Relaxed point defects in SrCa3Cu4N4 (P-42m)

Each is one defect in a periodic cell, named by the atoms that it adds and removes. Nearby atoms may have rearranged, and its site needn't be the most stable one. Unless it was free, the lattice is the bulk crystal's, which may come from another functional.

Sr in place of one N atom (Ca12Cu16N15Sr5, charge +2, atomic moments summing to 0.6 μB), loosely relaxed in r2SCAN:
48
Lattice="5.212 5.212 -6.9298 5.212 -5.212 -6.9298 -5.212 5.212 -6.9298" pbc="T T T"
N 3.899 3.907 -18.794
Ca 3.928 3.98 -16.431
N 3.925 1.52 -15.764
N 1.485 3.912 -15.754
N 3.929 6.489 -15.795
Cu 5.613 2.343 -15.555
Cu 2.287 5.617 -15.523
Ca 2.604 2.608 -13.854
Cu 2.788 0.104 -12.3
Cu 0.119 2.789 -12.29
N 3.903 3.911 -12.155
Cu 2.609 5.242 -12.153
Cu 7.861 0.032 -12.076
N 6.59 1.36 -12.084
Cu 5.23 2.61 -12.146
N 1.351 6.595 -12.085
Cu 0.027 7.867 -12.06
Sr 0.477 0.461 -10.675
Ca 5.235 0.021 -10.461
Ca 0.021 5.235 -10.454
Ca 5.202 5.198 -10.478
Ca 2.731 2.743 -10.429
N 1.321 -1.261 -8.862
N 3.912 1.399 -8.77
Cu 5.323 2.609 -8.774
N 1.365 3.888 -8.768
N -3.822 3.972 -8.771
Cu 2.596 5.299 -8.769
Cu 5.252 -2.524 -8.699
Cu 2.713 -0.012 -8.738
Cu -0.039 2.685 -8.725
Cu -2.493 5.262 -8.705
Sr 0.018 0.009 -6.998
Ca 2.638 2.642 -6.997
Sr 0.067 5.231 -6.961
Ca 2.691 -2.601 -6.923
Sr 5.202 0.074 -6.945
Ca -2.595 2.694 -6.926
N 1.304 1.294 -5.363
Cu 2.585 -0.026 -5.293
Cu -0.001 2.593 -5.307
N 3.884 -1.298 -5.186
N -1.275 3.885 -5.186
Ca 2.302 2.29 -3.613
Ca 2.64 -2.531 -3.526
Ca -2.518 2.636 -3.528
N -1.258 1.36 -1.834
Sr 0.021 0.01 -0.07

Sr in place of one Cu atom (Ca12Cu15N16Sr5, charge +1), loosely relaxed in r2SCAN:
48
Lattice="5.212 5.212 -6.9298 5.212 -5.212 -6.9298 -5.212 5.212 -6.9298" pbc="T T T"
Ca 5.245 5.129 -17.347
N 3.862 6.529 -15.744
N 3.832 1.387 -15.597
Cu 5.204 2.634 -15.569
N 1.316 3.846 -15.575
N 6.549 3.869 -15.643
Cu 2.579 5.201 -15.647
Ca 2.679 2.537 -13.899
Ca 7.789 2.594 -13.861
Ca 2.606 7.796 -13.873
Sr 10.405 0.006 -13.844
Cu 2.645 -0.112 -12.112
Cu 7.801 -0.025 -12.082
N 1.409 1.175 -12.063
N 6.504 1.28 -12.082
Cu 5.216 2.596 -12.132
N 3.845 3.845 -12.073
Cu 2.661 5.26 -12.091
Cu 0 7.822 -12.128
N 1.278 6.482 -12.041
Sr 0.586 3.222 -11.623
Ca 7.759 -2.579 -10.389
Ca 5.225 -0.066 -10.402
Ca 7.721 2.618 -10.419
Ca 2.604 7.811 -10.404
Ca 2.895 2.434 -10.349
Ca -0.189 5.534 -10.335
N 1.272 3.859 -9.054
Cu -0.028 2.585 -8.755
Cu 2.568 5.174 -8.828
Cu 5.183 -2.629 -8.676
Cu 2.614 -0.025 -8.683
Cu 5.238 2.6 -8.662
Cu -2.629 5.22 -8.678
N 3.846 6.515 -8.745
N 3.918 1.298 -8.648
Sr 5.14 0.027 -6.955
Sr 0.02 5.142 -6.964
Sr -0.028 0.027 -6.944
Ca 2.585 2.606 -6.933
N 3.695 -1.291 -5.186
Cu 2.471 0.006 -5.182
N 1.316 1.388 -5.153
Cu -0.013 2.583 -5.169
N -1.313 3.813 -5.158
N 3.856 3.848 -5.143
Ca 0.001 0.004 -3.468
N 1.323 -1.322 -1.776

Ca in place of one N atom (Ca13Cu16N15Sr4, charge +1), loosely relaxed in r2SCAN:
48
Lattice="5.212 5.212 -6.9298 5.212 -5.212 -6.9298 -5.212 5.212 -6.9298" pbc="T T T"
N 3.943 3.944 -18.781
Ca 4.001 3.974 -16.434
N 3.933 1.52 -15.762
N 1.483 3.911 -15.742
Cu 5.64 2.327 -15.542
Cu 2.318 5.596 -15.549
Sr 0.042 0.041 -13.891
Ca 2.561 2.57 -13.809
Cu 2.737 0.028 -12.203
Cu 5.248 2.63 -12.169
Cu 0.084 2.784 -12.159
N 3.905 3.907 -12.171
Cu 2.611 5.238 -12.161
Cu 7.872 0.033 -12.074
N 6.591 1.355 -12.091
N 1.355 6.593 -12.096
Cu 0.041 7.878 -12.072
Ca 0.444 0.467 -10.7
Ca 5.238 0.025 -10.474
Ca 2.69 2.708 -10.466
Ca 0.02 5.236 -10.463
Ca 5.195 5.189 -10.473
N 1.266 -1.22 -8.937
N -1.241 1.241 -8.936
Cu 2.674 0.016 -8.809
N 3.905 1.409 -8.761
Cu 5.317 2.615 -8.774
Cu -0.014 2.668 -8.803
N 1.37 3.896 -8.758
N -3.816 3.969 -8.752
Cu 2.586 5.314 -8.763
Cu 5.248 -2.522 -8.722
Cu -2.489 5.262 -8.717
Sr 0.026 0.03 -7.008
Ca 2.636 2.652 -6.998
Ca 2.702 -2.594 -6.901
Sr 5.19 0.053 -6.944
Ca -2.584 2.698 -6.926
Sr 0.043 5.213 -6.939
Cu 2.548 -0.032 -5.27
N 1.306 1.295 -5.35
Cu 0.012 2.573 -5.26
N 3.843 -1.275 -5.199
N -1.231 3.862 -5.182
Ca 2.311 2.318 -3.612
Ca 2.637 -2.539 -3.535
Ca -2.531 2.653 -3.538
N -1.265 1.368 -1.829

Ca in place of one N atom (Ca13Cu16N15Sr4, charge +3), loosely relaxed in r2SCAN:
48
Lattice="5.212 5.212 -6.9298 5.212 -5.212 -6.9298 -5.212 5.212 -6.9298" pbc="T T T"
N 3.94 3.954 -18.775
Ca 3.924 3.991 -16.434
N 3.968 6.451 -15.857
N 3.923 1.515 -15.755
N 1.481 3.916 -15.755
Cu 5.608 2.355 -15.56
Cu 2.289 5.63 -15.545
Ca 2.643 2.652 -13.906
Cu 2.694 0.158 -12.212
Cu 0.152 2.664 -12.215
N 3.889 3.904 -12.166
Cu 2.61 5.245 -12.157
N 3.864 -1.273 -12.135
Cu 7.86 0.042 -12.07
N 6.586 1.368 -12.093
Cu 5.222 2.606 -12.144
N -1.259 3.854 -12.125
N 1.351 6.596 -12.092
Cu 0.026 7.873 -12.055
Ca 0.432 0.398 -10.554
Ca 5.231 0.026 -10.46
Ca -2.55 2.665 -10.466
Ca 0.032 5.238 -10.455
Ca 5.199 5.195 -10.472
Ca 2.75 2.768 -10.384
N 1.285 -1.229 -8.912
N 3.945 -3.834 -8.756
Cu 2.696 0.007 -8.78
N 3.922 1.394 -8.762
Cu 5.335 2.603 -8.783
Cu -0.006 2.659 -8.773
N 1.362 3.903 -8.758
N -3.805 3.958 -8.769
Cu 2.599 5.306 -8.769
Cu 5.256 -2.529 -8.713
Cu -2.5 5.263 -8.723
Sr 0.024 0.016 -7.006
Ca 2.635 2.637 -6.989
Sr 0.054 5.232 -6.969
Sr 5.182 5.17 -7.015
Ca 2.69 -2.604 -6.938
Sr 5.212 0.064 -6.948
Ca -2.601 2.689 -6.928
N 1.304 1.292 -5.354
Cu 2.624 -0.046 -5.288
Cu -0.031 2.618 -5.299
Ca 2.308 2.295 -3.617
Ca -2.536 2.647 -3.537

Ca in place of one N atom (Ca13Cu16N15Sr4, charge +2, atomic moments summing to 0.6 μB), loosely relaxed in r2SCAN:
48
Lattice="5.212 5.212 -6.9298 5.212 -5.212 -6.9298 -5.212 5.212 -6.9298" pbc="T T T"
N 3.945 3.951 -18.778
Ca 3.981 3.969 -16.435
N 3.929 1.519 -15.754
N 1.483 3.911 -15.744
Cu 2.314 5.602 -15.553
Cu 5.634 2.331 -15.547
Ca 2.593 2.6 -13.847
Cu 2.732 0.079 -12.203
Cu 5.237 2.62 -12.154
Cu 0.1 2.746 -12.197
N 3.896 3.904 -12.169
Cu 2.617 5.247 -12.161
Cu 7.867 0.036 -12.069
N 6.589 1.361 -12.089
N 1.355 6.594 -12.095
Cu 0.034 7.873 -12.066
Ca 0.433 0.441 -10.64
Ca 5.236 0.027 -10.463
Ca 0.025 5.239 -10.458
Ca 5.191 5.189 -10.466
Ca 2.713 2.732 -10.433
N 1.272 -1.223 -8.929
N -1.24 1.242 -8.928
Cu 2.684 0.011 -8.801
N 3.911 1.403 -8.764
Cu 5.32 2.614 -8.776
Cu -0.009 2.665 -8.783
N 1.369 3.899 -8.759
N -3.81 3.964 -8.759
Cu 2.592 5.312 -8.765
Cu 5.252 -2.525 -8.715
Cu -2.494 5.263 -8.722
Sr 0.025 0.023 -7.009
Sr 5.203 0.068 -6.952
Ca 2.639 2.645 -6.998
Sr 0.054 5.226 -6.953
Ca 2.695 -2.606 -6.916
Ca -2.597 2.687 -6.933
Cu 2.573 -0.034 -5.276
N 1.3 1.295 -5.349
Cu -0.014 2.586 -5.287
N 3.885 -1.298 -5.196
N -1.284 3.888 -5.196
Ca 2.309 2.317 -3.612
Ca 2.648 -2.543 -3.532
Ca -2.534 2.649 -3.536
N -1.265 1.373 -1.825
Sr 0.013 0.007 -0.054

Ca in place of one Cu atom (Ca13Cu15N16Sr4, charge +1), loosely relaxed in r2SCAN:
48
Lattice="5.212 5.212 -6.9298 5.212 -5.212 -6.9298 -5.212 5.212 -6.9298" pbc="T T T"
Ca 5.254 5.096 -17.334
N 3.864 6.526 -15.776
Cu 2.58 5.198 -15.683
N 3.84 1.38 -15.599
Cu 5.207 2.626 -15.568
N 6.556 3.865 -15.636
Ca 2.638 2.567 -13.88
Ca 7.805 2.61 -13.856
Sr 5.179 5.224 -13.878
Ca 2.597 7.796 -13.87
Sr -0.009 0.04 -13.842
Cu 2.661 -0.082 -12.129
Cu 7.816 -0.007 -12.083
N 6.517 1.296 -12.091
Cu 5.213 2.594 -12.134
N 3.888 3.884 -12.068
Cu 2.549 5.151 -12.052
N 1.327 6.536 -12.07
Cu -0.007 7.818 -12.136
N 1.433 1.231 -12.05
Ca 0.387 3.008 -11.436
Ca 7.78 -2.59 -10.393
Ca 5.214 -0.04 -10.403
Ca 2.882 2.476 -10.367
Ca 7.696 2.63 -10.404
Ca -0.154 5.516 -10.369
N 1.252 3.855 -9.102
Cu 2.561 5.166 -8.835
Cu 5.176 -2.63 -8.706
N 6.522 -1.363 -8.696
Cu 2.612 -0.016 -8.677
Cu -0.033 2.582 -8.721
Cu -2.621 5.22 -8.676
N 3.837 6.51 -8.742
N 3.91 1.306 -8.646
Cu 5.226 2.606 -8.648
Sr 0.038 5.154 -6.981
Sr 5.182 -0.012 -6.942
Ca 2.592 2.608 -6.936
Cu 2.502 0.017 -5.188
N 1.319 1.381 -5.162
Cu 0 2.598 -5.19
N -1.309 3.826 -5.165
N 3.87 3.865 -5.15
N 3.755 -1.269 -5.135
Ca 0 0.016 -3.468
Ca -2.597 2.603 -3.475
N 1.317 -1.316 -1.765

Cu in place of one N atom (Ca12Cu17N15Sr4, charge -2), loosely relaxed in r2SCAN:
48
Lattice="5.212 5.212 -6.9298 5.212 -5.212 -6.9298 -5.212 5.212 -6.9298" pbc="T T T"
Ca 5.16 5.164 -17.262
Cu 5.246 2.566 -15.677
Cu 2.574 5.254 -15.732
N 6.536 3.855 -15.615
N 3.849 6.56 -15.547
Ca 2.79 2.756 -14.091
Ca 7.802 2.589 -13.838
Sr -0.015 5.11 -13.833
Ca 2.6 7.818 -13.846
Cu 1.421 1.47 -12.303
N 6.503 1.292 -12.063
Cu 5.183 2.585 -12.069
N 3.907 3.907 -12.067
Cu 2.58 5.179 -12.052
N 1.309 6.511 -12.075
Cu 0.032 7.836 -12.063
Cu 7.813 -0.008 -12.042
Cu 2.665 -0.25 -11.908
Cu -0.21 2.738 -11.752
Ca 5.182 -0.036 -10.404
Ca 7.749 2.603 -10.382
Ca -0.037 5.211 -10.398
Ca 5.217 5.201 -10.4
Ca 2.597 7.77 -10.384
Ca 2.654 2.645 -10.311
Cu -0.019 2.617 -8.895
Cu 5.227 -2.622 -8.758
N 6.551 -1.323 -8.804
Cu 2.607 -0.031 -8.81
N -1.331 6.535 -8.823
Cu 5.219 2.558 -8.707
N 1.328 3.883 -8.653
N 6.514 3.864 -8.718
Cu -2.635 5.209 -8.716
Cu 2.569 5.229 -8.748
N 3.878 6.531 -8.745
N 3.865 1.318 -8.637
Sr 5.14 5.175 -6.984
Sr 0.019 0.038 -6.925
Ca 2.595 2.598 -6.916
Sr -0.086 5.18 -6.912
N 3.688 -1.296 -5.179
N 1.362 1.362 -5.185
Cu 2.507 0.004 -5.088
Cu 0.02 2.52 -5.07
N -1.246 3.736 -5.149
N 3.867 3.856 -5.145
Ca 2.599 2.593 -3.521

Cu in place of one N atom (Ca12Cu17N15Sr4, charge -1, atomic moments summing to 0.5 μB), loosely relaxed in r2SCAN:
48
Lattice="5.212 5.212 -6.9298 5.212 -5.212 -6.9298 -5.212 5.212 -6.9298" pbc="T T T"
Ca 5.174 5.158 -17.273
Cu 5.239 2.575 -15.676
Cu 2.583 5.234 -15.727
N 6.544 3.856 -15.618
N 3.857 6.55 -15.599
Ca 2.742 2.734 -14.055
Ca 2.607 7.794 -13.855
Ca 7.795 2.59 -13.836
Cu 1.416 1.457 -12.222
Cu 7.815 -0.005 -12.051
N 6.5 1.29 -12.073
Cu 5.173 2.577 -12.074
N 3.895 3.894 -12.077
Cu 2.574 5.173 -12.061
N 1.306 6.51 -12.079
Cu 0.028 7.835 -12.07
N -1.339 9.079 -12.074
Cu 2.683 -0.251 -11.955
Cu -0.209 2.764 -11.781
Ca 5.193 -0.034 -10.401
Ca 7.733 2.594 -10.39
Ca -0.033 5.228 -10.389
Ca 5.213 5.204 -10.404
Ca 2.601 7.765 -10.386
Ca 2.662 2.67 -10.297
Cu -0.019 2.616 -8.888
Cu 5.221 -2.622 -8.76
N 6.548 -1.331 -8.785
Cu 2.606 -0.021 -8.801
N -1.334 6.543 -8.795
N 3.872 1.32 -8.651
Cu 5.224 2.563 -8.714
N 1.326 3.883 -8.655
N 6.521 3.868 -8.715
Cu -2.628 5.21 -8.738
Cu 2.566 5.235 -8.731
N 3.875 6.532 -8.735
Sr 5.167 5.185 -6.979
Sr 5.179 -0.101 -6.912
Sr 0.022 0.036 -6.93
Ca 2.597 2.601 -6.911
Sr -0.075 5.17 -6.917
N 3.677 -1.292 -5.169
N 1.365 1.365 -5.186
Cu 2.505 0.01 -5.08
Cu 0.026 2.521 -5.073
N -1.246 3.728 -5.14
Ca 2.599 2.596 -3.517

Cu in place of one Sr atom (Ca12Cu17N16Sr3, charge -1), relaxed in r2SCAN:
48
Lattice="5.212 5.212 -6.9298 5.212 -5.212 -6.9298 -5.212 5.212 -6.9298" pbc="T T T"
Ca 5.195 5.17 -17.456
Ca 2.625 7.792 -17.338
Cu 5.204 2.588 -15.65
N 6.563 3.833 -15.679
Cu 2.634 5.232 -15.676
Ca 2.574 2.58 -13.903
Sr 5.212 5.187 -13.863
Ca 2.529 7.863 -13.875
N 1.2 1.26 -12.305
Cu 2.521 -0.033 -12.153
N 3.831 -1.336 -12.073
Cu 7.881 -0.004 -12.144
N 6.555 1.307 -12.089
Cu -0.04 2.619 -12.08
Cu 5.217 2.585 -12.086
N -1.349 3.92 -12.062
Cu 2.622 5.197 -12.053
Cu 0.024 7.834 -12.103
N 3.861 3.833 -12.05
N 1.348 6.533 -12.043
N -1.375 9.011 -11.99
Ca 5.21 0.005 -10.412
Ca 2.556 2.552 -10.438
Ca 0 5.216 -10.38
Ca 2.655 7.761 -10.359
Ca 5.222 5.168 -10.271
Cu 2.587 -0.013 -8.75
N 3.86 1.324 -8.753
N 6.587 3.799 -8.809
Cu 5.254 -2.597 -8.715
N 6.563 -1.295 -8.736
N -1.288 1.329 -8.749
Cu 0.049 2.584 -8.741
Cu 5.186 2.623 -8.699
N 1.383 3.874 -8.723
Cu -2.67 5.209 -8.658
N -1.346 6.522 -8.707
Cu 2.692 5.178 -8.638
N 4.013 -3.953 -8.488
Cu 5.212 -4.361 -6.93
Ca 2.635 -2.633 -6.894
Sr 5.214 0.01 -6.937
Ca 2.681 2.652 -6.921
Sr 0.001 5.175 -6.935
Cu 2.577 0.02 -5.117
N 1.289 1.331 -5.119
Cu -0.051 2.583 -5.124
Ca 2.587 2.583 -3.462

Cu in place of one Ca atom (Ca11Cu17N16Sr4, charge -1), loosely relaxed in r2SCAN:
48
Lattice="5.212 5.212 -6.9298 5.212 -5.212 -6.9298 -5.212 5.212 -6.9298" pbc="T T T"
Ca 5.158 5.16 -17.265
Cu 5.215 2.608 -15.697
Cu 2.611 5.203 -15.693
N 6.563 3.857 -15.623
N 3.856 6.555 -15.622
Cu 2.606 2.606 -14.952
Sr 5.108 0.095 -13.854
Sr 0.095 5.109 -13.853
Sr 0.094 0.1 -13.843
Sr 5.114 5.117 -13.843
N 3.878 -1.325 -12.076
Cu 7.819 0.013 -12.123
N 6.536 1.34 -12.073
N -1.325 3.872 -12.072
N 1.332 6.536 -12.077
Cu 0.01 7.821 -12.122
Cu 2.582 0.003 -11.993
Cu 0.008 2.58 -11.995
Cu 5.204 2.633 -11.994
Cu 2.629 5.209 -11.992
N 1.227 1.223 -11.804
N 3.984 3.99 -11.804
Ca 5.213 -0.002 -10.411
Ca 2.604 2.605 -10.436
Ca -0.003 5.212 -10.412
Cu 5.208 -2.608 -8.767
N 6.551 -1.347 -8.839
Cu -2.611 5.221 -8.764
N -1.341 6.559 -8.838
N 3.861 -3.859 -8.693
Cu 2.643 -0.035 -8.7
N 3.908 1.309 -8.715
Cu -0.041 2.64 -8.702
Cu 5.252 2.572 -8.701
N -3.857 3.869 -8.693
N 1.304 3.902 -8.716
Cu 2.568 5.247 -8.702
Ca 2.605 2.605 -7.026
Ca 2.611 -2.606 -6.922
Ca -2.602 2.606 -6.918
N 1.338 1.335 -5.273
N 3.873 3.877 -5.271
Cu 2.605 -0.013 -5.194
Cu -0.011 2.602 -5.192
Ca 2.604 2.605 -3.703
Ca 2.606 -2.605 -3.473
Ca -2.606 2.605 -3.468
Ca 0.055 0.056 -3.404
